Relaxed structures: Fm-3m Pt(110) on P21212 Pd7Se4(100)

10 cells of Pt(110) on 2 of Pd7Se4(100), with [1-10] along [001]; the film is strained by +4.7% and −4.5% in the plane and −0.3% along its normal. The learned potential PET-MAD placed the film on the substrate, for up to three pairs of terminations. DFT then relaxed up to 6 Å on each side of the interface, with the rest of the substrate held and the rest of the film rigid, and the same atoms of each slab alone.

The interface (Pd56Pt90Se32), relaxed in r2SCAN+rVV10:
178
Lattice="5.3149 0 0 0 20.5967 0 0 0 38.4" pbc="T T F"
Se 4.541 2.088 6.568
Se 4.541 12.386 6.568
Pd 0.889 3.743 7.121
Pd 0.889 14.041 7.121
Se 2.735 5.38 7.363
Se 2.735 15.679 7.363
Pd 2.641 7.931 7.464
Pd 2.641 18.229 7.464
Se 1.789 10.212 7.627
Se 1.789 20.51 7.627
Pd 4.556 10.232 7.756
Pd 4.556 20.53 7.756
Pd 2.796 2.203 8.225
Pd 2.796 12.501 8.225
Pd 0.824 6.326 8.544
Pd 0.824 16.624 8.544
Pd 4.331 4.317 8.935
Pd 4.331 14.615 8.935
Se 4.496 7.984 9.005
Se 4.496 18.283 9.005
Se 0.986 2.951 9.805
Se 0.986 13.25 9.805
Pd 0.939 9.48 9.86
Pd 0.939 19.778 9.86
Pd 4.526 1.398 10.244
Pd 4.526 11.696 10.244
Pd 2.644 7.416 10.527
Pd 2.644 17.715 10.527
Pd 0.903 5.11 11.118
Se 3.528 5.125 11.131
Pd 0.903 15.408 11.118
Se 3.528 15.424 11.131
Se 2.733 0.094 11.175
Se 2.733 10.392 11.175
Pd 2.623 2.821 11.715
Pd 2.623 13.12 11.715
Pd 4.454 8.933 11.994
Pd 4.454 19.231 11.994
Se 0.977 7.416 12.332
Se 0.977 17.715 12.332
Pd 0.792 0.853 12.43
Pd 0.792 11.152 12.43
Pd 4.523 6.002 13.283
Pd 4.523 16.301 13.283
Se 4.338 2.267 13.381
Se 4.338 12.565 13.381
Pd 0.861 3.784 13.719
Pd 0.861 14.082 13.719
Pd 2.692 7.971 13.998
Pd 2.692 18.269 13.998
Pd 4.382 0.026 14.648
Se 2.661 5.128 14.6
Se 1.802 10.293 14.552
Pd 4.396 10.279 14.578
Se 2.642 15.464 14.559
Se 1.716 20.58 14.68
Pd 2.705 12.588 15.177
Pd 2.65 2.259 15.26
Pd 0.805 6.426 15.438
Pd 0.87 16.836 15.43
Se 4.357 8.03 15.826
Pd 4.49 14.546 15.843
Se 4.379 18.394 15.798
Pd 4.503 4.167 15.901
Pd 0.873 9.507 16.677
Se 0.957 13.106 16.778
Pd 0.737 19.804 16.936
Se 0.862 2.746 16.962
Pd 2.481 7.352 17.288
Pd 4.43 11.638 17.257
Pd 4.286 1.291 17.386
Pd 2.63 17.81 17.395
Pd 0.987 15.394 17.807
Se 3.529 15.389 17.949
Se 3.394 4.744 18.059
Pd 0.801 5.007 18.24
Se 2.445 10.565 18.215
Se 2.534 20.58 18.445
Pd 4.256 9.009 18.489
Pd 2.613 13.125 18.665
Se 0.763 7.452 18.985
Se 0.88 17.483 19.037
Pd 4.374 19.117 19.019
Pd 0.641 2.497 19.475
Pd 3.292 2.73 19.494
Pd 3.782 6.522 19.653
Pd 0.481 10.884 19.675
Pd 4.794 14.736 19.883
Pt 1.988 0.487 20.75
Pt 4.647 0.495 20.831
Pt 1.907 4.625 20.924
Pt 1.607 8.61 20.928
Pt 4.043 12.534 20.969
Pt 4.518 17.119 20.992
Pt 4.599 4.493 21.058
Pt 4.262 8.777 21.108
Pt 1.416 12.943 21.062
Pt 1.897 17.02 21.125
Pt 3.122 14.87 22.22
Pt 3.237 19.137 22.227
Pt 0.593 2.484 22.252
Pt 3.236 2.486 22.317
Pt 0.432 6.568 22.335
Pt 3.087 6.628 22.346
Pt 2.845 10.681 22.338
Pt 0.579 19.122 22.256
Pt 0.227 10.761 22.41
Pt 0.454 15.002 22.412
Pt 1.873 0.473 23.634
Pt 4.531 0.469 23.682
Pt 1.813 4.535 23.703
Pt 1.666 8.666 23.721
Pt 1.673 12.819 23.741
Pt 4.325 12.863 23.711
Pt 4.464 17.01 23.716
Pt 4.466 4.555 23.759
Pt 4.33 8.658 23.769
Pt 1.824 17.013 23.757
Pt 0.48 2.494 25.066
Pt 3.134 2.494 25.081
Pt 0.419 6.623 25.111
Pt 3.069 6.621 25.109
Pt 0.37 10.753 25.111
Pt 3.032 10.763 25.094
Pt 0.419 14.9 25.12
Pt 3.073 14.901 25.058
Pt 0.475 19.044 25.091
Pt 3.132 19.022 25.081
Pt 1.761 0.463 26.481
Pt 4.418 0.463 26.481
Pt 1.761 4.582 26.481
Pt 4.418 4.582 26.481
Pt 1.761 8.701 26.481
Pt 4.418 8.701 26.481
Pt 1.761 12.821 26.481
Pt 4.418 12.821 26.481
Pt 1.761 16.94 26.481
Pt 4.418 16.94 26.481
Pt 0.435 2.523 27.838
Pt 3.093 2.523 27.838
Pt 0.435 6.643 27.838
Pt 3.093 6.643 27.838
Pt 0.435 10.762 27.838
Pt 3.093 10.762 27.838
Pt 0.435 14.881 27.838
Pt 3.093 14.881 27.838
Pt 0.435 19.001 27.838
Pt 3.093 19.001 27.838
Pt 1.767 0.465 29.196
Pt 4.425 0.465 29.196
Pt 1.767 4.584 29.196
Pt 4.425 4.584 29.196
Pt 1.767 8.703 29.196
Pt 4.425 8.703 29.196
Pt 1.767 12.823 29.196
Pt 4.425 12.823 29.196
Pt 1.767 16.942 29.196
Pt 4.425 16.942 29.196
Pt 0.448 2.523 30.716
Pt 3.106 2.523 30.716
Pt 0.448 6.643 30.716
Pt 3.106 6.643 30.716
Pt 0.448 10.762 30.716
Pt 3.106 10.762 30.716
Pt 0.448 14.881 30.716
Pt 3.106 14.881 30.716
Pt 0.448 19 30.716
Pt 3.106 19 30.716
Pt 1.783 0.463 31.844
Pt 4.44 0.463 31.844
Pt 1.783 4.582 31.844
Pt 4.44 4.582 31.844
Pt 1.783 8.702 31.844
Pt 4.44 8.702 31.844
Pt 1.783 12.821 31.844
Pt 4.44 12.821 31.844
Pt 1.783 16.94 31.844
Pt 4.44 16.94 31.844

The strained slab of Fm-3m Pt(110) alone (Pt90), relaxed in r2SCAN+rVV10:
90
Lattice="5.3149 0 0 0 20.5967 0 0 0 24" pbc="T T F"
Pt 1.917 0.44 6.655
Pt 4.575 0.44 6.655
Pt 1.917 4.56 6.655
Pt 4.575 4.56 6.655
Pt 1.917 8.679 6.655
Pt 4.575 8.679 6.655
Pt 1.917 12.799 6.655
Pt 4.575 12.799 6.655
Pt 1.917 16.918 6.655
Pt 4.575 16.918 6.655
Pt 0.569 2.5 7.756
Pt 3.227 2.5 7.757
Pt 0.569 6.619 7.757
Pt 3.227 6.619 7.757
Pt 0.569 10.739 7.757
Pt 3.227 10.739 7.757
Pt 0.569 14.858 7.757
Pt 3.227 14.858 7.757
Pt 0.569 18.977 7.757
Pt 3.227 18.977 7.757
Pt 1.807 0.439 9.297
Pt 4.465 0.439 9.297
Pt 1.807 4.558 9.297
Pt 4.465 4.558 9.297
Pt 1.807 8.678 9.297
Pt 4.465 8.678 9.297
Pt 1.807 12.797 9.297
Pt 4.465 12.797 9.297
Pt 1.807 16.916 9.297
Pt 4.465 16.916 9.297
Pt 0.438 2.498 10.616
Pt 3.096 2.498 10.616
Pt 0.438 6.618 10.616
Pt 3.096 6.618 10.616
Pt 0.438 10.737 10.616
Pt 3.096 10.737 10.616
Pt 0.438 14.856 10.616
Pt 3.096 14.856 10.616
Pt 0.438 18.976 10.616
Pt 3.096 18.976 10.616
Pt 1.741 0.439 12.01
Pt 4.398 0.439 12.01
Pt 1.741 4.558 12.01
Pt 4.398 4.558 12.01
Pt 1.741 8.677 12.01
Pt 4.398 8.677 12.01
Pt 1.741 12.797 12.01
Pt 4.398 12.797 12.01
Pt 1.741 16.916 12.01
Pt 4.398 16.916 12.01
Pt 0.415 2.499 13.367
Pt 3.073 2.499 13.367
Pt 0.415 6.619 13.367
Pt 3.073 6.619 13.367
Pt 0.415 10.738 13.367
Pt 3.073 10.738 13.367
Pt 0.415 14.858 13.367
Pt 3.073 14.858 13.367
Pt 0.415 18.977 13.367
Pt 3.073 18.977 13.367
Pt 1.747 0.441 14.725
Pt 4.405 0.441 14.725
Pt 1.747 4.56 14.725
Pt 4.405 4.56 14.725
Pt 1.747 8.679 14.725
Pt 4.405 8.679 14.725
Pt 1.747 12.799 14.725
Pt 4.405 12.799 14.725
Pt 1.747 16.918 14.725
Pt 4.405 16.918 14.725
Pt 0.428 2.499 16.245
Pt 3.086 2.499 16.245
Pt 0.428 6.619 16.245
Pt 3.086 6.619 16.245
Pt 0.428 10.738 16.245
Pt 3.086 10.738 16.245
Pt 0.428 14.857 16.245
Pt 3.086 14.857 16.245
Pt 0.428 18.977 16.245
Pt 3.086 18.977 16.245
Pt 1.763 0.439 17.373
Pt 4.42 0.439 17.373
Pt 1.763 4.558 17.373
Pt 4.42 4.558 17.373
Pt 1.763 8.678 17.373
Pt 4.42 8.678 17.373
Pt 1.763 12.797 17.373
Pt 4.42 12.797 17.373
Pt 1.763 16.916 17.373
Pt 4.42 16.916 17.373

The interface (Pd56Pt90Se32), relaxed in r2SCAN+rVV10:
178
Lattice="5.3149 0 0 0 20.5967 0 0 0 38.4" pbc="T T F"
Se 0.897 3.113 6.66
Se 0.897 13.411 6.66
Pd 0.59 9.472 6.756
Pd 0.59 19.77 6.756
Pd 4.513 1.491 7.146
Pd 4.513 11.79 7.146
Pd 2.616 7.507 7.521
Pd 2.616 17.805 7.521
Se 2.714 10.167 7.606
Se 2.714 20.465 7.606
Se 3.551 5.248 7.839
Se 3.551 15.546 7.839
Pd 0.78 5.198 7.95
Pd 0.78 15.497 7.95
Pd 2.576 2.922 8.382
Pd 2.576 13.221 8.382
Pd 4.418 8.997 8.895
Pd 4.418 19.295 8.895
Pd 0.939 0.858 9.13
Pd 0.939 11.156 9.13
Se 0.87 7.422 9.206
Se 0.87 17.72 9.206
Se 4.32 2.204 10.032
Se 4.32 12.503 10.032
Pd 4.381 5.978 10.073
Pd 4.381 16.277 10.073
Pd 0.796 3.746 10.435
Pd 0.796 14.044 10.435
Pd 2.642 8.029 10.778
Pd 2.642 18.327 10.778
Se 1.758 0.046 11.329
Se 1.758 10.345 11.329
Pd 4.398 0.037 11.354
Se 2.582 5.055 11.382
Pd 4.398 10.336 11.354
Se 2.582 15.354 11.382
Pd 2.692 2.328 11.933
Pd 2.692 12.626 11.933
Pd 0.861 6.515 12.212
Pd 0.861 16.813 12.212
Se 4.338 8.031 12.55
Se 4.338 18.33 12.55
Pd 4.523 4.296 12.647
Pd 4.523 14.594 12.647
Pd 0.792 9.445 13.501
Pd 0.792 19.744 13.501
Se 0.977 2.882 13.598
Se 0.977 13.181 13.598
Pd 4.454 1.365 13.937
Pd 4.454 11.664 13.937
Pd 2.623 7.477 14.216
Pd 2.623 17.775 14.216
Se 3.459 15.396 14.745
Se 2.583 0.128 14.848
Pd 0.894 5.127 14.818
Pd 0.898 15.477 14.768
Se 3.58 5.169 14.86
Se 2.623 10.332 14.868
Pd 2.653 2.897 15.429
Pd 2.578 13.069 15.431
Pd 4.446 19.412 15.607
Pd 4.409 8.926 15.683
Se 0.891 7.332 15.917
Se 0.903 17.803 15.954
Pd 0.766 1.044 16.213
Pd 0.782 11.069 16.303
Pd 4.346 16.377 16.792
Se 4.402 12.608 16.986
Pd 4.483 5.999 17.106
Se 4.355 2.501 17.188
Pd 0.816 14.208 17.306
Pd 0.991 3.966 17.441
Pd 2.752 18.529 17.468
Pd 2.548 7.956 17.588
Pd 4.394 0.19 18.323
Se 2.813 15.237 18.294
Se 1.739 0.157 18.428
Pd 1.054 16.87 18.544
Se 2.583 5.387 18.641
Se 4.576 8.686 18.571
Se 1.915 10.299 18.624
Pd 2.613 12.653 18.645
Se 4.556 18.404 19.044
Pd 2.613 2.439 19.162
Pd 5.082 11.224 19.27
Pd 0.596 6.825 19.351
Pd 5.264 2.707 19.605
Pd 4.881 14.934 19.652
Pt 4.019 4.88 20.628
Pt 1.542 9.027 20.72
Pt 1.349 0.586 20.82
Pt 1.383 4.686 20.797
Pt 4.152 8.842 20.905
Pt 1.188 13.049 20.893
Pt 3.864 17.135 20.938
Pt 4.003 0.664 20.963
Pt 3.832 12.949 21.01
Pt 1.238 17.098 21.094
Pt 2.724 6.824 22.079
Pt 2.687 2.748 22.188
Pt 0.08 6.798 22.165
Pt 2.642 10.926 22.224
Pt 5.311 10.929 22.219
Pt 2.58 15.052 22.224
Pt 2.636 19.205 22.186
Pt 5.293 19.235 22.227
Pt 0.019 2.784 22.273
Pt 5.236 15.05 22.341
Pt 1.349 8.848 23.529
Pt 1.323 0.672 23.569
Pt 3.978 0.684 23.636
Pt 1.364 4.813 23.586
Pt 4.008 4.808 23.563
Pt 4.003 8.854 23.579
Pt 1.292 12.97 23.649
Pt 3.941 17.152 23.65
Pt 3.946 12.979 23.673
Pt 1.289 17.16 23.702
Pt 2.643 2.73 24.969
Pt 5.304 2.736 24.995
Pt 0.002 6.828 24.977
Pt 2.66 6.835 24.963
Pt 2.638 10.902 24.996
Pt 5.298 10.902 24.991
Pt 2.622 15.059 25.002
Pt 5.281 15.067 25.029
Pt 2.635 19.216 24.999
Pt 5.292 19.219 25.013
Pt 1.304 0.647 26.383
Pt 3.962 0.647 26.383
Pt 1.304 4.766 26.383
Pt 3.962 4.766 26.383
Pt 1.304 8.886 26.383
Pt 3.962 8.886 26.383
Pt 1.304 13.005 26.383
Pt 3.962 13.005 26.383
Pt 1.304 17.124 26.383
Pt 3.962 17.124 26.383
Pt 2.636 2.708 27.741
Pt 5.294 2.708 27.741
Pt 2.636 6.827 27.741
Pt 5.294 6.827 27.741
Pt 2.636 10.946 27.741
Pt 5.294 10.946 27.741
Pt 2.636 15.066 27.741
Pt 5.294 15.066 27.741
Pt 2.636 19.185 27.741
Pt 5.294 19.185 27.741
Pt 1.311 0.649 29.099
Pt 3.968 0.649 29.099
Pt 1.311 4.768 29.099
Pt 3.968 4.768 29.099
Pt 1.311 8.888 29.099
Pt 3.968 8.888 29.099
Pt 1.311 13.007 29.099
Pt 3.968 13.007 29.099
Pt 1.311 17.126 29.099
Pt 3.968 17.126 29.099
Pt 2.649 2.708 30.618
Pt 5.307 2.708 30.618
Pt 2.649 6.827 30.618
Pt 5.307 6.827 30.618
Pt 2.649 10.946 30.618
Pt 5.307 10.946 30.618
Pt 2.649 15.066 30.618
Pt 5.307 15.066 30.618
Pt 2.649 19.185 30.618
Pt 5.307 19.185 30.618
Pt 1.326 0.647 31.746
Pt 3.984 0.647 31.746
Pt 1.326 4.767 31.746
Pt 3.984 4.767 31.746
Pt 1.326 8.886 31.746
Pt 3.984 8.886 31.746
Pt 1.326 13.005 31.746
Pt 3.984 13.005 31.746
Pt 1.326 17.125 31.746
Pt 3.984 17.125 31.746

The interface (Pd56Pt90Se32), relaxed in r2SCAN+rVV10:
178
Lattice="5.3149 0 0 0 20.5967 0 0 0 40.32" pbc="T T F"
Pd 4.049 3.692 7.39
Pd 4.049 13.99 7.39
Se 1.234 3.142 7.673
Se 1.234 13.44 7.673
Pd 4.958 1.342 8.273
Pd 4.958 11.64 8.273
Pd 1.007 9.263 8.395
Pd 1.007 19.561 8.395
Pd 2.821 7.279 8.826
Pd 2.821 17.578 8.826
Se 2.905 0.236 9.03
Se 2.905 10.535 9.03
Pd 0.9 5.132 9.187
Pd 0.9 15.431 9.187
Se 3.678 5.098 9.286
Se 3.678 15.397 9.286
Pd 2.712 2.772 9.697
Pd 2.712 13.07 9.697
Pd 4.357 9.031 10.198
Pd 4.357 19.329 10.198
Se 0.933 7.483 10.348
Se 0.933 17.781 10.348
Pd 0.908 0.888 10.569
Pd 0.908 11.186 10.569
Pd 4.538 6.044 11.406
Pd 4.538 16.343 11.406
Se 4.359 2.241 11.48
Se 4.359 12.54 11.48
Pd 0.869 3.783 11.785
Pd 0.869 14.081 11.785
Pd 2.624 7.991 12.089
Pd 2.624 18.289 12.089
Se 1.75 0 12.694
Pd 4.376 0 12.694
Se 2.655 5.149 12.694
Se 1.75 10.298 12.694
Pd 4.376 10.298 12.694
Se 2.655 15.448 12.694
Pd 2.692 2.328 13.299
Pd 2.692 12.626 13.299
Pd 0.861 6.515 13.578
Pd 0.861 16.813 13.578
Se 4.338 8.031 13.916
Se 4.338 18.33 13.916
Pd 4.523 4.296 14.014
Pd 4.523 14.594 14.014
Pd 0.792 9.445 14.867
Pd 0.792 19.744 14.867
Se 0.977 2.882 14.965
Se 0.977 13.181 14.965
Pd 4.454 1.365 15.303
Pd 4.454 11.664 15.303
Pd 2.606 7.488 15.577
Pd 2.643 17.744 15.585
Se 3.452 5.128 16.097
Pd 0.882 5.181 16.134
Se 2.609 10.379 16.186
Pd 0.95 15.409 16.236
Se 2.673 20.557 16.212
Se 3.631 15.419 16.251
Pd 2.587 2.829 16.786
Pd 2.65 13.132 16.811
Pd 4.448 9.034 16.956
Pd 4.437 19.191 17.137
Se 0.876 7.409 17.333
Se 0.999 17.651 17.377
Pd 0.803 0.824 17.511
Pd 0.747 11.273 17.521
Pd 4.34 5.996 18.193
Se 4.442 2.398 18.281
Pd 4.639 16.228 18.508
Se 4.289 12.565 18.585
Pd 0.753 4.046 18.778
Pd 2.752 8.071 18.81
Pd 0.994 13.886 19.076
Pd 2.591 18.171 19.162
Se 1.55 10.119 19.625
Pd 4.374 10.238 19.554
Pd 4.359 0.213 19.729
Se 1.642 0.2 19.829
Se 2.83 4.949 19.823
Se 3.022 14.975 19.845
Pd 2.576 2.463 19.861
Pd 0.915 6.578 19.961
Se 4.768 18.377 20.177
Pd 2.542 12.097 20.584
Pd 1.229 16.251 20.645
Se 4.293 7.905 20.743
Pt 0.946 1.477 21.851
Pt 3.412 5.751 22.048
Pt 0.938 9.906 21.987
Pt 0.828 13.92 21.963
Pt 3.522 14.092 22.01
Pt 3.618 1.549 22.092
Pt 3.409 18.057 22.115
Pt 3.59 9.848 22.166
Pt 0.783 18.283 22.202
Pt 0.764 5.589 22.265
Pt 2.205 3.581 23.291
Pt 4.851 3.56 23.331
Pt 4.85 11.975 23.315
Pt 2.155 7.789 23.441
Pt 2.195 11.923 23.372
Pt 2.136 16.049 23.398
Pt 4.821 16.022 23.354
Pt 2.208 20.173 23.447
Pt 4.841 7.75 23.466
Pt 4.85 20.22 23.453
Pt 0.827 9.875 24.745
Pt 0.866 1.627 24.765
Pt 3.515 1.619 24.818
Pt 3.492 5.663 24.779
Pt 3.487 9.868 24.836
Pt 0.846 13.972 24.751
Pt 3.505 13.964 24.752
Pt 0.844 18.082 24.849
Pt 3.503 18.086 24.819
Pt 0.84 5.691 24.867
Pt 2.163 3.651 26.163
Pt 4.82 3.653 26.172
Pt 2.153 7.784 26.189
Pt 4.809 7.791 26.181
Pt 2.16 11.925 26.157
Pt 4.822 11.913 26.152
Pt 2.164 15.995 26.167
Pt 4.817 16.01 26.165
Pt 4.824 20.147 26.199
Pt 2.165 20.162 26.198
Pt 0.822 1.605 27.563
Pt 3.48 1.605 27.563
Pt 0.822 5.724 27.563
Pt 3.48 5.724 27.563
Pt 0.822 9.843 27.563
Pt 3.48 9.843 27.563
Pt 0.822 13.963 27.563
Pt 3.48 13.963 27.563
Pt 0.822 18.082 27.563
Pt 3.48 18.082 27.563
Pt 2.154 3.665 28.92
Pt 4.811 3.665 28.92
Pt 2.154 7.785 28.92
Pt 4.811 7.785 28.92
Pt 2.154 11.904 28.92
Pt 4.811 11.904 28.92
Pt 2.154 16.023 28.92
Pt 4.811 16.023 28.92
Pt 2.154 20.143 28.92
Pt 4.811 20.143 28.92
Pt 0.829 1.607 30.278
Pt 3.486 1.607 30.278
Pt 0.829 5.726 30.278
Pt 3.486 5.726 30.278
Pt 0.829 9.845 30.278
Pt 3.486 9.845 30.278
Pt 0.829 13.965 30.278
Pt 3.486 13.965 30.278
Pt 0.829 18.084 30.278
Pt 3.486 18.084 30.278
Pt 2.167 3.665 31.798
Pt 4.824 3.665 31.798
Pt 2.167 7.785 31.798
Pt 4.824 7.785 31.798
Pt 2.167 11.904 31.798
Pt 4.824 11.904 31.798
Pt 2.167 16.023 31.798
Pt 4.824 16.023 31.798
Pt 2.167 20.143 31.798
Pt 4.824 20.143 31.798
Pt 0.844 1.605 32.926
Pt 3.502 1.605 32.926
Pt 0.844 5.724 32.926
Pt 3.502 5.724 32.926
Pt 0.844 9.844 32.926
Pt 3.502 9.844 32.926
Pt 0.844 13.963 32.926
Pt 3.502 13.963 32.926
Pt 0.844 18.082 32.926
Pt 3.502 18.082 32.926
